Relaxed structures: P213 PdGa(100) on Pnma NiSi(011)

4 cells of PdGa(100) on 3 of NiSi(011), with [010] along [100]; the film is strained by +4.5% and −0.5% in the plane and −1.6% along its normal. The learned potential PET-MAD placed the film on the substrate, for up to three pairs of terminations. DFT then relaxed up to 6 Å on each side of the interface, with the rest of the substrate held and the rest of the film rigid, and the same atoms of each slab alone.

The interface (40 Ga, 60 Ni, 40 Pd and 60 Si atoms), relaxed in r2SCAN+rVV10:
200
Lattice="5.109 0 0 0 19.4581 0 0 0 38.4" pbc="T T F"
Si 0.875 1.439 6.843
Si 1.681 4.678 6.835
Si 0.875 7.925 6.843
Si 1.681 11.164 6.835
Si 0.875 14.411 6.843
Si 1.681 17.65 6.835
Ni 2.554 0.145 7.567
Ni 5.108 3.39 7.566
Ni 2.554 6.631 7.567
Ni 5.108 9.876 7.566
Ni 2.554 13.117 7.567
Ni 5.108 16.362 7.566
Ni 2.486 2.756 7.812
Ni 0.07 5.998 7.806
Ni 2.486 9.242 7.812
Ni 0.07 12.484 7.806
Ni 2.486 15.728 7.812
Ni 0.07 18.97 7.806
Si 4.177 1.446 8.488
Si 3.487 4.692 8.486
Si 4.177 7.932 8.488
Si 3.487 11.178 8.486
Si 4.177 14.418 8.488
Si 3.487 17.664 8.486
Si 1.618 6.159 9.55
Si 1.618 12.645 9.55
Si 1.618 19.131 9.55
Si 0.937 2.918 9.551
Si 0.937 9.404 9.551
Si 0.937 15.89 9.551
Ni 2.607 1.607 10.284
Ni 5.057 4.851 10.284
Ni 2.607 8.094 10.284
Ni 5.057 11.337 10.284
Ni 2.607 14.58 10.284
Ni 5.057 17.823 10.284
Ni 0.027 1.036 10.611
Ni 2.529 4.28 10.614
Ni 0.027 7.522 10.611
Ni 2.529 10.766 10.614
Ni 0.027 14.008 10.611
Ni 2.529 17.252 10.614
Si 4.188 2.966 11.395
Si 3.477 6.21 11.394
Si 4.188 9.451 11.395
Si 3.477 12.696 11.394
Si 4.188 15.938 11.395
Si 3.477 19.182 11.394
Si 1.64 1.331 12.337
Si 0.914 4.574 12.337
Si 1.64 7.817 12.337
Si 0.914 11.06 12.337
Si 1.64 14.303 12.337
Si 0.914 17.546 12.337
Ni 5.068 0.033 13.113
Ni 2.595 3.276 13.113
Ni 5.068 6.519 13.113
Ni 2.595 9.762 13.113
Ni 5.068 13.005 13.113
Ni 2.595 16.248 13.113
Ni 0.041 2.69 13.463
Ni 2.513 5.933 13.463
Ni 0.041 9.176 13.463
Ni 2.513 12.419 13.463
Ni 0.041 15.662 13.463
Ni 2.513 18.905 13.463
Si 3.469 1.392 14.239
Si 4.195 4.635 14.239
Si 3.469 7.878 14.239
Si 4.195 11.121 14.239
Si 3.469 14.364 14.239
Si 4.195 17.607 14.239
Si 1.636 3.012 15.2
Si 0.911 6.24 15.206
Si 1.646 9.491 15.217
Si 0.941 12.735 15.214
Si 1.648 15.98 15.204
Si 0.919 19.231 15.192
Ni 5.068 1.706 15.972
Ni 2.577 4.933 16.014
Ni 5.068 8.177 15.982
Ni 2.605 11.425 16.006
Ni 5.093 14.664 15.98
Ni 2.602 17.919 15.963
Ni 2.505 1.123 16.283
Ni 0.024 4.347 16.315
Ni 2.505 7.601 16.305
Ni 0.05 10.846 16.318
Ni 2.529 14.12 16.325
Ni 0.073 17.352 16.302
Si 3.458 3.025 17.116
Si 4.181 6.29 17.078
Si 3.507 9.525 17.132
Si 4.193 12.789 17.109
Si 3.561 16.041 17.077
Si 4.172 19.278 17.064
Si 0.929 1.367 18.072
Si 1.606 4.565 18.106
Si 0.881 7.826 18.108
Si 1.63 11.104 18.107
Si 0.912 14.368 18.122
Si 1.66 17.593 18.077
Ni 2.587 6.505 18.746
Ni 2.643 0.081 18.777
Ni 5.014 3.3 18.837
Ni 2.648 13.052 18.82
Ni 5.074 9.764 18.9
Ni 2.57 15.671 18.995
Ni 5.093 16.302 18.954
Ni 0.05 18.912 19.039
Ni 5.098 5.892 19.103
Ni 2.493 9.163 19.117
Ni 0.076 12.437 19.142
Ni 2.502 2.664 19.157
Si 3.488 11.148 19.824
Si 4.251 1.384 19.915
Si 3.38 4.638 19.948
Si 4.061 7.788 19.924
Si 3.392 17.66 19.897
Si 4.159 14.411 19.978
Pd 1.434 0.966 21.101
Ga 0.641 3.564 21.14
Ga 0.859 8.46 21.227
Pd 1.579 10.841 21.2
Pd 1.676 5.973 21.27
Pd 1.457 15.601 21.346
Ga 0.533 17.989 21.251
Ga 0.666 13.167 21.429
Pd 3.007 3.473 22.116
Ga 4.216 5.992 22.116
Pd 3.139 8.303 22.2
Pd 3.091 13.269 22.18
Pd 2.934 17.989 22.226
Ga 3.857 0.996 22.295
Ga 4.049 10.814 22.275
Ga 4.037 15.712 22.251
Ga 1.458 1.983 23.603
Pd 0.479 4.452 23.559
Pd 0.527 9.377 23.607
Pd 0.456 19.072 23.591
Ga 1.545 6.877 23.689
Ga 1.548 11.752 23.706
Pd 0.481 14.212 23.716
Ga 1.467 16.599 23.757
Ga 3.121 4.429 24.519
Pd 4.127 2.088 24.602
Pd 4.178 6.905 24.605
Ga 3.163 9.295 24.571
Pd 4.145 11.825 24.627
Ga 3.105 14.181 24.58
Ga 3.102 19.029 24.581
Pd 4.119 16.66 24.651
Pd 1.591 1.03 25.996
Pd 1.605 5.866 25.996
Pd 1.607 10.737 26.014
Ga 0.574 3.501 26.06
Ga 0.572 8.368 26.065
Ga 0.568 13.206 26.116
Pd 1.585 15.607 26.061
Ga 0.558 18.119 26.075
Ga 4.055 1.069 26.952
Pd 3.033 3.458 27.018
Ga 4.055 5.934 26.952
Pd 3.033 8.322 27.018
Ga 4.055 10.798 26.952
Pd 3.033 13.187 27.018
Ga 4.055 15.663 26.952
Pd 3.033 18.052 27.018
Pd 0.507 4.474 28.402
Pd 0.507 9.338 28.402
Pd 0.507 14.203 28.402
Pd 0.507 19.067 28.402
Ga 1.493 2.009 28.481
Ga 1.493 6.874 28.481
Ga 1.493 11.738 28.481
Ga 1.493 16.603 28.481
Pd 4.158 2.034 29.319
Ga 3.113 4.455 29.314
Pd 4.158 6.899 29.319
Ga 3.113 9.319 29.314
Pd 4.158 11.763 29.319
Ga 3.113 14.184 29.314
Pd 4.158 16.628 29.319
Ga 3.113 19.048 29.314
Pd 1.563 1.026 30.807
Pd 1.563 5.891 30.807
Pd 1.563 10.756 30.807
Pd 1.563 15.62 30.807
Ga 0.608 3.482 31.052
Ga 0.608 8.347 31.052
Ga 0.608 13.211 31.052
Ga 0.608 18.076 31.052
Pd 3.137 3.404 31.6
Pd 3.137 8.268 31.6
Pd 3.137 13.133 31.6
Pd 3.137 17.997 31.6
Ga 4.064 0.924 31.652
Ga 4.064 5.788 31.652
Ga 4.064 10.653 31.652
Ga 4.064 15.517 31.652

The strained slab of P213 PdGa(100) alone (40 Ga and 40 Pd atoms), relaxed in r2SCAN+rVV10:
80
Lattice="5.109 0 0 0 19.4581 0 0 0 24" pbc="T T F"
Pd 1.506 0.935 6.921
Ga 0.569 3.311 6.886
Pd 1.506 5.799 6.921
Ga 0.569 8.175 6.886
Pd 1.506 10.664 6.921
Ga 0.569 13.04 6.886
Pd 1.506 15.528 6.921
Ga 0.569 17.904 6.886
Ga 4.019 0.998 7.461
Ga 4.019 5.863 7.461
Ga 4.019 10.727 7.461
Ga 4.019 15.592 7.461
Pd 3.092 3.408 7.671
Pd 3.092 8.273 7.671
Pd 3.092 13.137 7.671
Pd 3.092 18.002 7.671
Ga 1.573 1.986 9.226
Pd 0.478 4.449 9.171
Ga 1.573 6.851 9.226
Pd 0.478 9.314 9.171
Ga 1.573 11.715 9.226
Pd 0.478 14.178 9.171
Ga 1.573 16.579 9.226
Pd 0.478 19.043 9.171
Ga 3.153 4.399 10.025
Ga 3.153 9.264 10.025
Ga 3.152 14.128 10.025
Ga 3.152 18.993 10.025
Pd 4.173 2.009 10.073
Pd 4.173 6.873 10.073
Pd 4.173 11.738 10.073
Pd 4.173 16.602 10.073
Pd 1.633 0.967 11.52
Pd 1.633 5.832 11.52
Pd 1.633 10.696 11.52
Pd 1.633 15.561 11.52
Ga 0.579 3.447 11.569
Ga 0.579 8.312 11.569
Ga 0.579 13.177 11.569
Ga 0.579 18.041 11.569
Ga 4.089 1.028 12.429
Ga 4.089 5.893 12.429
Ga 4.089 10.757 12.429
Ga 4.089 15.622 12.429
Pd 3.067 3.417 12.494
Pd 3.067 8.281 12.494
Pd 3.067 13.146 12.494
Pd 3.067 18.01 12.494
Pd 0.54 4.433 13.879
Pd 0.54 9.297 13.879
Pd 0.54 14.162 13.879
Pd 0.54 19.026 13.879
Ga 1.526 1.968 13.958
Ga 1.526 6.832 13.958
Ga 1.526 11.697 13.958
Ga 1.526 16.561 13.958
Pd 4.191 1.993 14.796
Ga 3.147 4.413 14.791
Pd 4.191 6.857 14.796
Ga 3.147 9.278 14.791
Pd 4.191 11.722 14.796
Ga 3.147 14.143 14.791
Pd 4.191 16.587 14.796
Ga 3.147 19.007 14.791
Pd 1.597 0.985 16.284
Pd 1.597 5.85 16.284
Pd 1.597 10.714 16.284
Pd 1.597 15.579 16.284
Ga 0.641 3.441 16.529
Ga 0.641 8.306 16.529
Ga 0.641 13.17 16.529
Ga 0.641 18.035 16.529
Ga 4.098 0.883 17.129
Pd 3.17 3.363 17.076
Ga 4.098 5.747 17.129
Pd 3.17 8.227 17.076
Ga 4.098 10.612 17.129
Pd 3.17 13.092 17.076
Ga 4.098 15.476 17.129
Pd 3.17 17.956 17.076
